Relaxed structures: amorphous SiO2/HfO2 with an oxide layer of 75% Y and 25% Zr

Each slab has the added oxide between SiO2 below and HfO2 above. Learned potentials melted, quenched and relaxed it. DFT then relaxed only its middle, for up to 12 steps.

A slab (Hf24O109Si24Y6Zr2), relaxed in r2SCAN:
165
Lattice="10.5 0 0 0 10.5 0 0 0 29" pbc="T T F"
O 8.34 2.939 5.068
O 9.342 5.638 5.307
O 2.795 9.296 5.498
O 0.24 7.899 5.631
O 4.373 0.968 5.656
O 0.444 3.66 5.666
Si 9.357 4.074 5.754
O 2.63 5.498 5.772
O 7.881 7.636 6.028
O 5.598 9.187 6.078
O 5.832 3.13 6.196
Si 9.432 7.019 6.175
Si 4.148 9.952 6.203
O 2.979 3.093 6.273
Si 1.805 4.212 6.398
O 5.072 6.774 6.366
Si 1.552 8.604 6.371
Si 4.413 2.364 6.504
Si 7.42 2.819 6.476
Si 6.339 7.835 6.642
Si 3.541 6.37 6.821
O 8.438 3.956 7.152
O 2.469 7.542 7.235
O 0.802 9.751 7.234
O 7.462 1.465 7.409
O 9.897 6.681 7.715
O 3.784 10.035 7.796
O 1.189 4.68 7.855
O 4.423 2.023 8.093
O 3.766 5.393 8.095
O 6.7 7.83 8.22
Si 0.62 0.262 8.474
O 9.77 1.144 8.46
O 1.883 1.278 8.474
Si 3.447 0.871 8.657
Si 0.252 5.694 8.716
Si 8.202 1.289 8.864
O 7.508 10.313 9.079
Si 7.29 8.772 9.422
Si 3.183 6.022 9.545
O 1.575 6.353 9.55
O 0.523 9.741 9.708
O 7.735 2.376 9.888
O 10.138 4.711 9.868
O 8.741 8.181 9.908
O 3.911 7.44 9.991
O 3.391 0.946 10.333
O 3.802 4.905 10.587
O 6.18 8.777 10.629
Si 9.823 9.183 10.642
O 1.116 2.527 11.084
Si 0.061 3.834 11.214
O 6.425 4.112 11.168
Si 4.931 7.898 11.178
O 8.982 10.4 11.242
Si 7.577 2.973 11.382
Si 2.34 1.46 11.548
Si 5.103 4.922 11.568
O 5.594 6.488 11.725
O 9.094 3.411 11.775
O 0.147 8.399 11.802
O 1.769 0.035 12.214
O 0.708 4.82 12.33
O 7.094 1.958 12.512
O 4.366 8.484 12.567
O 3.18 2.025 12.813
Si 0.837 9.356 12.912
Y 7.837 0.076 12.997
O 4.626 4.707 13.086
O 10.077 10.075 13.702
Si 0.417 5.259 13.882
O 1.832 8.591 13.934
Zr 4.968 6.782 14.027
O 10.448 6.795 14.169
Y 3.613 10.23 14.191
O 6.759 7.103 14.303
Y 3.469 3.498 14.473
O 9.807 4.297 14.534
O 6.122 10.02 14.525
O 1.935 5.295 14.587
O 1.799 0.429 15.228
O 8.181 0.943 15.156
O 3.942 8.111 15.307
O 4.436 1.749 15.496
O 4.583 5.272 15.525
Y 8.619 6.847 15.473
Zr 10.471 0.062 15.646
Hf 1.718 7.244 15.606
Y 8.45 3.132 15.704
Si 7.217 10.204 15.712
O 8.313 9.023 15.814
O 7.487 5.082 16.107
O 10.295 1.965 16.404
O 0.498 8.714 16.468
O 0.294 6.085 16.624
Hf 5.75 4.92 17.078
O 6.503 10.497 17.15
O 6.56 2.984 17.202
Hf 5.001 1.671 17.373
O 2.816 7.22 17.469
Y 4.742 8.514 17.463
O 6.015 6.83 17.662
O 3.848 0.008 17.781
O 3.985 3.426 17.771
O 8.707 7.006 17.895
O 8.915 3.528 17.951
O 9.406 10.487 18.039
Hf 10.046 5.296 18.253
Hf 10.262 1.973 18.367
Hf 10.16 8.523 18.356
O 0.884 3.85 18.713
O 1.565 1.469 18.898
O 6.314 4.953 19.203
O 0.509 6.741 19.24
O 6.422 8.788 19.249
O 1.322 9.096 19.238
O 6.404 1.55 19.314
Hf 7.282 6.899 19.343
Hf 7.576 10.398 19.308
Hf 7.429 3.316 19.396
Hf 2.733 3.393 19.351
Hf 2.436 7.09 19.425
Hf 2.769 10.472 19.457
O 3.753 8.618 19.847
O 8.921 1.754 19.914
O 8.754 5.243 19.916
O 3.33 5.277 19.853
O 8.858 8.711 19.921
O 3.776 1.741 19.974
O 7.664 3.467 21.546
O 7.664 6.967 21.545
O 7.663 10.468 21.546
O 2.412 3.468 21.555
O 2.413 6.966 21.557
O 2.412 10.469 21.556
O 10.191 3.464 21.746
O 4.938 6.962 21.749
O 10.191 6.965 21.744
O 10.19 10.463 21.747
O 4.938 3.463 21.751
O 4.938 10.463 21.751
Hf 3.825 1.714 22.043
Hf 9.077 1.714 22.031
Hf 3.825 5.213 22.042
Hf 9.077 5.214 22.03
Hf 3.826 8.713 22.041
Hf 9.078 8.713 22.03
Hf 1.16 3.463 23.138
Hf 6.414 3.462 23.133
Hf 1.159 6.963 23.138
Hf 6.414 6.962 23.132
Hf 1.16 10.462 23.139
Hf 6.414 10.462 23.133
O 2.454 1.716 23.515
O 7.707 1.716 23.503
O 2.454 5.213 23.514
O 7.707 5.215 23.501
O 2.455 8.715 23.512
O 7.706 8.714 23.5
O 0.013 1.713 23.559
O 5.267 1.712 23.564
O 0.013 5.214 23.56
O 5.267 5.213 23.563
O 0.013 8.712 23.56
O 5.267 8.712 23.564

A slab (Hf24O109Si24Y6Zr2), relaxed in r2SCAN:
165
Lattice="10.5 0 0 0 10.5 0 0 0 29" pbc="T T F"
O 6.88 1.986 5.099
O 9.453 3.037 5.088
O 0.9 5.006 5.192
O 8.8 5.603 5.313
O 7.811 8.13 5.334
O 8.746 0.333 5.472
O 3.539 5.602 5.49
O 6.226 5.941 5.592
Si 8.409 1.913 5.675
Si 9.922 4.499 5.708
O 1.839 7.519 5.703
O 4.389 0.881 5.751
O 4.967 3.49 5.798
Si 7.684 6.596 5.935
Si 5.539 1.998 6.021
Si 2.026 5.938 5.956
O 10.185 8.838 6.021
O 2.057 10.131 6.003
Si 4.941 5.082 6.108
Si 8.664 9.329 6.082
Si 1.22 8.806 6.445
Si 3.386 0.126 6.793
O 8.416 2.32 7.246
O 10.035 4.465 7.337
O 7.998 6.759 7.55
O 3.985 9.291 7.478
O 5.978 1.661 7.567
O 1.813 5.718 7.557
O 8.048 9.364 7.602
O 4.933 5.23 7.712
O 3.024 1.074 8.036
O 1.68 3.224 8.134
O 1.264 8.725 8.067
Si 0.859 4.606 8.251
O 5.887 7.891 8.261
Si 7.259 2.281 8.361
Si 7.469 8.053 8.402
Si 4.512 8.521 8.78
Si 2.75 2.353 8.956
O 6.703 3.681 9
Si 5.197 4.336 9.036
O 4.135 3.139 9.164
O 3.558 7.323 9.261
O 10.087 10.161 9.367
O 7.876 1.31 9.546
Si 0.769 9.056 9.545
O 0.441 5.024 9.745
O 7.774 8.132 9.989
O 4.743 9.527 10.015
O 0.323 7.635 10.178
Si 9.135 0.59 10.303
O 4.934 5.301 10.323
O 2.131 2.061 10.407
O 1.897 9.641 10.547
Si 3.85 6.476 10.612
Si 0.813 6.214 10.79
O 10.033 1.757 10.969
O 2.401 6.003 11.109
Si 7.74 8.715 11.524
O 8.686 10.063 11.502
Si 1.026 2.022 11.589
Si 4.812 9.087 11.577
O 4.532 7.472 11.705
O 6.322 9.34 12.023
O 0.024 6.106 12.174
Si 2.107 9.866 12.166
O 3.727 9.918 12.419
O 0.922 3.349 12.468
O 1.465 0.8 12.557
O 8.17 7.61 12.606
O 1.421 8.725 13.016
O 8.212 4.503 13.283
Zr 10.137 4.531 13.44
Y 10.103 7.938 13.666
Y 6.917 6.078 14.378
Y 7.619 2.682 14.675
O 6.046 4.107 14.663
O 6.711 0.563 14.771
O 10.404 6.069 14.8
O 6.332 8.306 14.833
O 8.859 9.313 14.843
O 9.702 3.4 15.193
Si 7.336 9.593 15.161
O 4.965 6.284 15.918
Y 5.229 0.881 16.627
Y 5.195 4.236 16.618
Y 9.952 4.96 16.582
O 7.882 5.904 16.556
Zr 5.266 8.039 16.669
O 3.937 9.526 16.717
O 3.773 2.547 16.759
O 6.896 2.58 16.78
O 6.956 9.58 16.807
O 1.062 4.625 18.257
O 1.344 0.809 18.391
O 8.92 0.84 18.42
O 8.907 4.245 18.431
O 3.798 7.628 18.402
O 6.354 7.71 18.444
O 3.798 0.768 18.548
O 3.663 4.478 18.488
O 1.276 7.808 18.475
O 8.906 7.889 18.473
O 6.377 0.807 18.601
Hf 2.718 2.49 18.552
O 6.349 4.455 18.552
Hf 7.718 2.528 18.73
Hf 7.776 6.099 18.677
Hf 2.64 9.529 18.656
Hf 7.828 9.622 18.773
Hf 2.494 6.103 18.934
Hf 10.468 0.858 19.911
Hf 10.386 4.281 19.989
Hf 10.378 7.877 19.972
Hf 5.11 0.795 20.117
O 4.032 2.592 20.146
Hf 5.087 4.367 20.096
O 9.305 6.063 20.106
Hf 5.14 7.75 20.087
O 9.297 2.556 20.205
O 4.02 9.479 20.181
O 9.334 9.636 20.223
O 1.346 2.672 20.308
O 3.961 6.09 20.417
O 6.58 9.52 20.446
O 1.365 9.591 20.391
O 6.553 2.602 20.456
O 1.289 6.06 20.507
O 6.563 6.12 20.476
O 0.19 0.837 22.134
O 5.441 0.839 22.137
O 0.189 4.332 22.13
O 5.44 4.337 22.138
O 0.188 7.835 22.13
O 5.44 7.837 22.137
O 2.721 0.835 22.328
O 7.97 0.841 22.332
O 2.72 4.338 22.325
O 7.969 4.339 22.331
O 2.719 7.836 22.33
O 7.969 7.84 22.337
Hf 1.605 2.586 22.611
Hf 6.854 2.589 22.621
Hf 1.607 6.085 22.612
Hf 6.857 6.089 22.622
Hf 1.607 9.586 22.613
Hf 6.858 9.59 22.62
Hf 4.193 0.836 23.721
Hf 9.444 0.838 23.72
Hf 4.191 4.336 23.721
Hf 9.445 4.336 23.718
Hf 4.193 7.835 23.722
Hf 9.447 7.837 23.721
O 0.242 2.587 24.09
O 3.048 2.589 24.137
O 5.49 2.586 24.097
O 8.299 2.59 24.145
O 0.243 6.084 24.087
O 3.048 6.086 24.142
O 5.491 6.088 24.096
O 8.301 6.087 24.148
O 0.243 9.582 24.089
O 3.048 9.587 24.143
O 5.491 9.586 24.093
O 8.301 9.593 24.147

A slab (Hf24O109Si24Y6Zr2), relaxed in r2SCAN:
165
Lattice="10.5 0 0 0 10.5 0 0 0 30" pbc="T T F"
O 8.882 0.385 5.35
O 0.942 1.291 5.443
O 3.593 0.827 5.577
O 0.524 9.231 5.572
O 6.196 0.616 5.662
O 0.556 6.672 5.804
Si 10.387 0.167 5.93
O 7.774 2.646 6.143
O 2.601 3.229 6.085
Si 7.65 1.052 6.195
Si 2.325 1.642 6.186
O 9.667 4.363 6.301
O 2.803 8.039 6.309
Si 1.197 8.036 6.425
O 5.389 7.23 6.492
Si 4.857 0.524 6.56
O 7.023 5.058 6.566
Si 8.195 3.984 6.922
O 4.294 5.002 6.897
Si 0.125 5.529 6.87
Si 5.708 5.776 7.153
Si 4.173 8.086 7.169
Si 2.924 4.26 7.3
O 4.696 9.592 7.262
O 10.269 0.291 7.54
O 1.544 5.079 7.53
O 7.701 0.554 7.747
O 2.305 1.253 7.789
O 4.858 1.587 7.818
O 9.619 6.216 7.964
O 0.794 8.129 8.022
O 8.791 8.791 8.444
Si 8.999 10.402 8.45
O 8.339 3.732 8.518
Si 3.509 1.893 8.696
O 3.242 3.494 8.705
O 5.988 5.991 8.741
O 3.883 7.493 8.663
Si 9.894 7.629 8.701
Si 5.007 6.874 9.717
O 9.364 0.657 9.815
O 3.442 1.246 10.145
Si 8.219 3.939 10.133
O 9.952 7.405 10.289
O 5.664 8.22 10.316
O 6.872 3.18 10.633
O 8.127 5.52 10.551
O 7.34 10.099 10.869
O 4.645 5.967 11.038
O 9.475 3.402 11.057
Si 8.774 0.239 11.235
Si 8.879 6.734 11.3
Si 6.578 8.814 11.481
Si 3.101 1.441 11.713
O 7.77 7.778 11.836
O 9.962 9.934 11.973
O 2.63 2.878 12.143
O 2.088 0.241 12.238
O 8.343 1.468 12.18
Zr 6.337 2.35 12.346
O 4.573 1.127 12.395
Si 9.456 2.849 12.629
Si 4.844 5.58 12.624
O 9.687 6.346 12.612
O 5.86 9.253 12.844
Si 0.595 0.18 12.891
O 5.347 4.016 12.953
O 0.088 1.706 13.111
O 8.061 3.366 13.442
O 10.497 4.026 13.391
O 6.04 6.348 13.419
O 3.475 5.79 13.453
Y 2.251 3.984 13.93
Si 10.16 5.544 13.904
O 6.344 1.324 14.178
O 0.641 9.802 14.246
Zr 4.623 0.069 14.291
O 1.023 6.063 14.539
Y 6.563 8.12 14.626
Y 6.963 4.758 14.769
O 8.712 8.522 14.901
O 9.011 5.499 15.036
O 4.249 8.702 14.951
O 3.31 1.23 15.097
Si 9.968 9.475 15.358
Y 2.85 6.903 15.487
O 9.343 0.466 15.713
Hf 7.557 1.289 15.764
O 2.837 4.499 15.922
O 6.468 10.077 15.968
O 6.869 3.135 16.223
O 6.832 6.565 16.163
O 0.133 8.565 16.504
Y 9.187 6.968 16.696
O 4.289 6.388 17.047
Y 2.841 1.488 17.209
O 4.37 2.938 17.662
O 4.695 0.323 17.909
O 7.417 1.273 17.929
Hf 3.242 4.743 17.888
O 1.722 6.241 17.942
O 7.707 8.216 17.973
Hf 6.479 9.879 18.035
O 7.555 4.939 18.074
Hf 6.025 6.569 18.076
O 1.693 3.099 18.159
Hf 6.235 3.295 18.187
O 1.944 10.061 18.229
O 5.207 8.397 18.678
O 5.159 4.924 18.885
O 9.586 6.588 18.949
O 9.443 3.105 19.195
Hf 3.697 9.701 19.202
O 9.467 10.08 19.173
Hf 8.591 1.344 19.791
Hf 8.629 4.91 19.788
Hf 1.181 6.545 19.801
Hf 8.646 8.28 19.841
O 2.777 1.003 19.997
Hf 0.974 3.16 19.977
O 2.585 4.784 19.977
O 2.637 8.181 20.021
Hf 0.904 10.076 19.998
O 6.979 2.886 20.076
O 7.172 6.601 20.148
O 7.052 10.056 20.059
O 0.093 1.349 20.512
O 0.085 4.912 20.51
O 0.097 8.25 20.489
O 4.509 9.927 21.175
O 4.518 2.981 21.331
O 4.543 6.479 21.333
O 7.961 4.7 21.745
O 7.993 1.238 21.761
O 2.046 2.956 21.845
Hf 3.555 4.736 21.829
O 7.971 8.338 21.784
Hf 3.531 1.276 21.863
O 2.072 6.503 21.887
Hf 3.528 8.137 21.932
O 2.014 9.957 21.888
Hf 6.457 2.984 22.142
Hf 6.457 6.488 22.141
Hf 6.457 9.985 22.145
O 5.567 1.235 22.767
O 10.042 2.975 22.798
O 5.569 4.735 22.759
O 10.041 6.481 22.8
O 5.566 8.235 22.768
O 10.041 9.979 22.809
Hf 8.979 1.233 23.514
Hf 8.981 4.734 23.501
Hf 8.979 8.233 23.51
O 2.619 1.231 23.687
Hf 1.293 2.98 23.734
O 2.621 4.735 23.686
Hf 1.294 6.482 23.736
O 2.623 8.233 23.698
Hf 1.294 9.979 23.74
O 7.765 2.983 23.861
O 7.763 6.477 23.857
O 7.762 9.979 23.867
O 0.254 1.233 24.583
O 0.254 4.728 24.574
O 0.253 8.228 24.581

A slab (Hf24O109Si24Y6Zr2), relaxed in r2SCAN:
165
Lattice="10.5 0 0 0 10.5 0 0 0 29" pbc="T T F"
O 8.595 2.858 5.105
O 0.786 3.398 5.281
O 10.207 0.818 5.369
O 5.875 2.416 5.426
O 2.65 5.409 5.443
O 3.262 2.797 5.58
O 1.741 9.798 5.645
Si 10.053 2.413 5.707
O 3.583 8.041 5.653
O 4.184 0.282 5.865
Si 7.246 3.088 6.006
Si 2.167 3.931 5.984
Si 4.482 1.883 6.11
O 9.866 8.601 6.063
O 5.073 6.066 6.217
Si 3.209 9.513 6.241
Si 0.245 10.005 6.179
O 7.181 4.684 6.289
Si 3.532 6.531 6.257
O 7.477 7.368 6.255
Si 6.567 6.095 6.792
Si 8.673 8.107 7.087
O 10.048 2.59 7.317
O 7.49 2.323 7.415
O 2.063 4.099 7.619
O 4.572 2.184 7.699
O 2.935 6.519 7.778
O 3.147 9.309 7.843
O 0.291 10.341 7.769
O 8.343 9.506 7.882
Si 8.811 2.454 8.337
O 6.499 6.269 8.413
O 8.938 7.068 8.356
Si 2.335 5.307 8.69
Si 9.527 10.202 8.779
O 8.783 3.862 9.118
Si 4.076 2.607 9.194
O 5.263 9.908 9.219
Si 3.637 10.069 9.239
O 9.043 1.169 9.26
Si 7.614 6.916 9.38
O 3.257 1.165 9.519
O 3.448 4.166 9.468
O 1.214 5.81 9.689
O 5.467 2.658 10.034
O 7.252 8.351 10.012
O 9.904 9.358 10.107
Si 6.289 9.593 10.439
O 3.137 9.153 10.507
Si 8.427 4.387 10.593
O 7.586 5.792 10.56
O 6.958 0.515 10.839
Si 6.447 2.036 11.182
Si 0.553 5.908 11.17
O 7.662 3.159 11.29
O 9.771 4.947 11.272
O 0.496 7.48 11.613
Si 3.958 8.399 11.714
O 5.461 8.99 11.693
Si 10.288 9.038 11.666
O 3.775 6.814 11.779
O 0.829 10.228 12.118
O 1.448 5.175 12.301
O 3.325 3.442 12.42
O 5.623 2.128 12.522
Y 4.964 4.782 12.534
O 9.125 8.935 12.747
O 0.865 2.401 12.938
Si 1.892 3.684 13.014
O 3.423 8.839 13.241
Si 0.967 0.785 13.366
Y 2.29 6.746 13.811
O 2.527 0.743 13.905
O 6.554 4.209 13.884
O 7.98 1.402 14.14
O 4.156 5.761 14.275
Si 3.561 10.042 14.346
Zr 6.299 2.168 14.457
O 1.951 4.378 14.486
O 10.487 0.357 14.559
O 4.877 0.379 14.746
O 0.713 8.065 14.827
Zr 9.205 8.776 14.805
O 8.487 7.055 14.86
O 9.744 4.191 15.396
Y 7.758 5.126 15.437
Y 9.391 1.948 15.727
O 4.621 3.123 15.693
O 2.94 9.523 15.762
O 7.371 2.891 16.237
Hf 0.968 4.535 16.249
Hf 4.185 4.988 16.162
O 2.3 6.344 16.224
O 7.728 9.655 16.151
Y 3.254 1.5 16.259
O 1.16 2.51 16.279
O 5.918 6.06 16.326
Hf 1.629 8.212 16.741
O 2.728 3.994 17.531
O 10.268 8.188 17.452
Hf 6.451 9.69 17.623
O 4.981 0.933 17.73
O 9.938 1.409 17.903
O 5.067 8.128 17.928
Y 6.356 2.73 18.135
O 0.122 4.355 18.09
O 5.1 4.658 18.13
O 2.389 0.962 18.196
O 7.966 5.38 18.193
Hf 6.281 6.454 18.277
Hf 1.129 2.521 18.449
O 2.327 8.744 18.502
O 7.552 8.165 18.661
O 7.317 0.522 18.761
Hf 9.457 8.122 19.264
Hf 3.605 4.528 19.547
Hf 9.23 4.545 19.516
O 2.698 6.232 19.494
Hf 3.854 1.114 19.573
Hf 8.956 1.175 19.606
O 7.925 2.981 19.554
Hf 3.754 7.97 19.557
O 2.511 2.844 19.911
O 5.036 2.723 19.995
O 5.229 6.373 20.035
O 10.046 6.374 20.034
O 10.005 9.874 20.01
O 10.357 2.764 20.096
O 4.711 9.831 20.058
O 3.807 1.078 21.703
O 9.058 1.084 21.697
O 3.803 4.582 21.701
O 9.052 4.583 21.698
O 3.806 8.082 21.704
O 9.055 8.075 21.701
O 1.083 1.077 21.899
O 6.335 1.078 21.89
O 1.081 4.578 21.903
O 6.331 4.578 21.891
O 1.083 8.072 21.902
O 6.332 8.079 21.892
Hf 5.217 2.827 22.182
Hf 10.468 2.827 22.185
Hf 5.216 6.328 22.18
Hf 10.466 6.325 22.191
Hf 5.216 9.829 22.185
Hf 10.47 9.825 22.184
Hf 2.554 1.075 23.288
Hf 7.804 1.078 23.28
Hf 2.555 4.576 23.289
Hf 7.801 4.577 23.282
Hf 2.554 8.074 23.291
Hf 7.802 8.077 23.283
O 1.406 2.826 23.715
O 3.847 2.827 23.654
O 6.654 2.828 23.708
O 9.095 2.83 23.653
O 1.407 6.325 23.721
O 3.85 6.328 23.657
O 6.655 6.328 23.706
O 9.096 6.327 23.662
O 1.405 9.824 23.713
O 3.848 9.83 23.66
O 6.655 9.828 23.709
O 9.096 9.831 23.651

A slab (Hf24O109Si24Y6Zr2), relaxed in r2SCAN:
165
Lattice="10.5 0 0 0 10.5 0 0 0 29" pbc="T T F"
O 2.804 2.815 5.217
O 8.186 3.61 5.198
O 4.209 0.537 5.428
O 5.684 2.677 5.364
O 0.268 4.088 5.538
O 9.304 6.249 5.455
O 7.726 0.898 5.582
O 0.856 7.983 5.64
Si 4.201 2.12 5.79
Si 7.235 2.443 5.873
Si 9.264 4.665 5.872
O 3.549 8.567 5.948
O 8.827 8.846 5.881
O 6.186 9.282 5.861
Si 1.425 3.113 6.109
Si 9.853 7.605 6.191
Si 4.667 9.713 6.249
Si 7.643 9.903 6.274
O 0.707 1.694 6.503
Si 2.077 8.446 6.623
O 1.689 9.894 7.228
O 4.124 2.274 7.396
O 8.797 4.752 7.426
O 7.365 2.613 7.495
O 1.978 3.761 7.494
Si 0.971 0.713 7.785
O 10.065 7.369 7.817
O 4.688 10.034 7.837
O 2.145 7.383 7.856
O 7.71 10.076 7.884
Si 2.926 2.761 8.363
Si 7.881 3.848 8.413
O 10.11 0.345 8.548
O 1.993 1.491 8.793
Si 0.854 7.152 8.82
O 6.463 4.458 8.926
Si 8.524 0.012 9.265
Si 5.362 9.942 9.329
O 3.719 3.698 9.446
O 0.534 5.646 9.506
O 8.985 3.691 9.614
O 5.482 8.331 9.61
O 6.766 0.203 9.87
Si 5.191 4.29 9.977
O 8.893 9.083 9.998
O 0.886 8.094 10.134
O 4.304 0.144 10.306
Si 9.742 4.985 10.251
O 8.564 6.1 10.432
O 4.935 5.844 10.459
O 8.859 1.123 10.559
Si 5.281 7.37 10.897
Si 10.131 8.747 10.945
O 5.653 3.24 11.079
O 0.387 10.069 11.541
O 6.71 7.494 11.743
Y 6.543 1.51 11.771
O 10.079 4.534 11.822
Si 8.176 6.853 11.815
O 4.101 8.003 11.847
Si 9.846 0.862 11.852
Y 3.038 10.134 11.864
O 9.465 7.83 12.122
O 0.347 1.995 12.302
O 7.839 3.045 12.828
O 8.793 0.245 12.93
O 4.699 0.746 12.952
Si 8.864 4.252 12.978
O 8.161 5.765 13.052
O 4.957 5.53 13.356
Y 1.186 3.56 13.481
O 2.596 9.285 13.778
O 2.794 2.301 13.873
Y 3.613 7.134 13.861
Si 4.23 1.662 14.213
O 5.362 2.882 14.278
O 9.666 3.863 14.334
O 1.881 5.707 14.348
Si 5.307 4.518 14.524
O 6.917 0.773 14.943
Zr 8.488 10.265 14.883
O 6.846 4.75 15.106
O 9.912 6.284 15.174
Y 7.747 2.708 15.351
O 8.28 8.32 15.36
Si 0.991 6.397 15.515
O 4.049 0.809 15.614
O 9.587 1.254 15.614
Zr 7.943 6.424 15.609
O 4.322 4.795 15.75
O 1.311 7.982 15.737
O 4.124 8.207 15.713
Hf 2.66 9.609 15.708
O 1.117 5.823 17.088
O 6.465 6.791 17.093
O 1.014 10.163 17.102
O 6.099 2.746 17.234
O 8.744 3.027 17.422
Y 10.076 8.25 17.392
O 8.787 10.021 17.41
O 0.783 2.896 17.484
O 8.884 6.174 17.483
O 6.038 9.866 17.462
O 3.556 2.78 17.576
O 3.535 9.806 17.609
Hf 4.85 1.074 17.704
Hf 10.101 1.18 17.652
Hf 4.716 4.446 17.678
O 3.822 6.333 17.745
Hf 4.9 8.113 17.72
Hf 10.161 4.528 17.967
O 6.325 4.696 18.949
O 1.117 8.049 18.892
Hf 2.177 2.801 19.038
Hf 7.396 2.874 18.978
Hf 2.296 6.357 19.018
Hf 7.459 6.461 18.993
Hf 7.43 9.874 18.972
Hf 2.138 9.851 19.053
O 1.011 1.058 19.239
O 6.281 1.154 19.213
O 6.274 8.093 19.288
O 3.575 1.07 19.434
O 8.822 1.199 19.374
O 1.047 4.65 19.365
O 8.806 8.128 19.36
O 3.555 4.522 19.452
O 8.819 4.581 19.505
O 3.567 8.133 19.486
O 2.414 2.855 21.113
O 7.665 2.863 21.117
O 2.42 6.361 21.113
O 7.668 6.359 21.118
O 2.418 9.866 21.117
O 7.669 9.859 21.117
O 4.943 2.858 21.311
O 10.193 2.86 21.313
O 4.946 6.361 21.314
O 10.196 6.358 21.307
O 4.948 9.86 21.308
O 10.195 9.859 21.315
Hf 3.829 1.108 21.601
Hf 9.081 1.109 21.601
Hf 3.832 4.609 21.596
Hf 9.079 4.609 21.601
Hf 3.833 8.111 21.599
Hf 9.082 8.108 21.601
Hf 1.167 2.858 22.7
Hf 6.414 2.858 22.701
Hf 1.167 6.358 22.696
Hf 6.418 6.359 22.704
Hf 1.167 9.859 22.702
Hf 6.416 9.859 22.701
O 0.018 1.11 23.128
O 2.46 1.111 23.076
O 5.267 1.109 23.127
O 7.708 1.112 23.072
O 0.02 4.612 23.126
O 2.462 4.608 23.067
O 5.269 4.609 23.125
O 7.711 4.611 23.076
O 0.02 8.106 23.127
O 2.462 8.111 23.068
O 5.27 8.113 23.129
O 7.712 8.109 23.074

A slab (Hf24O109Si24Y6Zr2), relaxed in r2SCAN:
165
Lattice="10.5 0 0 0 10.5 0 0 0 29" pbc="T T F"
O 7.322 1.73 5.167
O 6.641 9.567 5.247
O 9.236 10.458 5.276
O 7.495 7.1 5.433
O 0.609 8.67 5.392
O 7.77 4.581 5.485
O 1.306 0.767 5.636
Si 7.697 0.242 5.719
O 10.034 6.24 5.698
O 4.83 7.526 5.835
O 2.22 6.694 5.892
Si 0.179 10.134 5.93
Si 6.352 8.117 5.979
O 3.028 2.708 6.106
Si 7.357 3.101 6.074
Si 8.454 5.959 6.075
O 4.219 4.967 6.195
Si 0.727 7.261 6.193
Si 3.73 6.478 6.459
O 5.844 3.1 6.691
Si 1.938 1.7 6.808
Si 4.263 3.494 6.862
O 8.655 2.882 7.002
O 7.672 0.173 7.353
O 0.671 2.4 7.608
O 6.643 8.289 7.562
O 0.143 10.117 7.561
O 8.443 6.073 7.708
O 0.541 7.594 7.793
O 2.887 0.908 7.894
O 3.634 6.554 8.057
Si 9.725 2.888 8.19
Si 7.491 9.409 8.362
O 3.903 3.24 8.454
Si 0.024 8.908 8.641
O 10.012 4.357 8.824
O 8.909 8.784 8.837
Si 3.478 1.823 9.124
Si 9.033 5.615 9.182
O 9.134 2.038 9.447
Si 3.772 6.707 9.631
O 6.702 9.848 9.643
O 4.787 1.084 9.689
O 0.855 8.739 10.018
O 7.697 5.4 10.124
O 4.998 5.744 10.112
O 10.038 6.512 10.117
O 4.232 8.21 10.096
O 2.488 2.103 10.348
O 2.293 6.446 10.276
Si 5.936 0.429 10.54
Si 0.909 7.212 10.642
Si 8.696 1.478 10.898
Si 6.39 5.872 10.987
O 7.027 1.49 11.078
O 9.157 10.473 11.112
O 6.517 7.504 11.33
Si 5.064 8.296 11.492
O 5.557 9.853 11.75
Si 2.698 2.029 11.974
O 9.204 2.322 12.21
O 0.908 7.307 12.282
O 3.644 0.828 12.395
O 6.093 5.091 12.356
O 1.208 1.73 12.532
O 3.348 3.421 12.542
Y 7.949 9.455 12.563
O 4.254 7.655 12.691
Si 10.303 1.777 13.274
O 8.883 7.788 13.363
Zr 4.745 4.305 13.648
Si 10.321 7.175 13.564
O 10.227 5.552 13.742
O 9.965 0.38 14.015
O 5.709 2.616 14.079
Y 2.776 7.254 14.146
O 6.638 9.953 14.186
Y 4.563 0.436 14.257
O 0.03 3.003 14.394
O 3.115 5.135 14.661
O 0.7 7.928 14.722
Si 9.783 4.427 14.813
O 3.249 9.193 14.933
O 8.22 4.246 15.03
O 2.608 1.423 15.189
Y 1.39 10.149 15.331
Y 2.099 3.393 15.737
Zr 6.782 3.032 15.774
O 5.425 4.572 15.855
Y 7.456 10.313 16.053
O 5.655 1.2 16.211
O 0.117 4.783 16.165
O 8.439 1.665 16.333
O 1.008 2.754 17.64
O 3.621 3.122 17.581
O 0.89 10.022 17.57
O 3.606 6.677 17.689
O 6.078 6.72 17.819
O 8.842 6.776 17.779
O 6.244 9.773 17.811
O 8.891 10.024 17.791
O 3.69 10.136 17.849
O 6.244 3.174 17.856
Hf 4.874 4.973 17.878
O 0.868 6.783 17.948
Hf 9.824 1.499 17.973
Hf 4.773 1.403 18.058
O 9.025 3.357 18.05
Hf 10.014 5.133 18.105
Hf 4.727 8.354 18.23
Hf 10.051 8.387 18.29
Hf 2.158 3.091 19.278
Hf 2.267 6.573 19.338
Hf 2.138 10.191 19.303
Hf 7.511 3.285 19.424
O 3.321 4.829 19.381
Hf 7.388 6.692 19.35
Hf 7.43 10.114 19.413
O 3.253 1.424 19.542
O 8.474 1.399 19.493
O 3.253 8.374 19.613
O 0.686 1.301 19.739
O 5.958 1.282 19.727
O 0.789 4.826 19.709
O 6.005 4.911 19.722
O 8.55 5.063 19.665
O 8.552 8.403 19.704
O 0.747 8.535 19.848
O 5.965 8.366 19.859
O 1.873 3.132 21.468
O 7.121 3.137 21.462
O 1.875 6.638 21.467
O 7.123 6.634 21.46
O 1.874 10.134 21.472
O 7.123 10.134 21.462
O 4.592 3.135 21.653
O 9.847 3.136 21.661
O 4.597 6.636 21.661
O 9.845 6.638 21.656
O 4.596 10.138 21.654
O 9.849 10.135 21.662
Hf 5.712 1.387 21.941
Hf 0.46 4.888 21.947
Hf 5.71 4.885 21.943
Hf 5.712 8.387 21.941
Hf 0.464 1.386 21.953
Hf 0.464 8.385 21.952
Hf 8.373 3.135 23.048
Hf 8.373 6.635 23.046
Hf 8.376 10.134 23.048
Hf 3.126 3.134 23.051
Hf 3.126 6.635 23.052
Hf 3.131 10.135 23.053
O 1.831 1.387 23.429
O 7.08 1.388 23.415
O 1.828 4.889 23.42
O 7.076 4.886 23.418
O 1.834 8.384 23.427
O 7.08 8.386 23.416
O 4.276 1.385 23.47
O 9.521 1.385 23.474
O 4.27 4.881 23.472
O 9.518 4.888 23.471
O 4.276 8.388 23.471
O 9.522 8.383 23.474
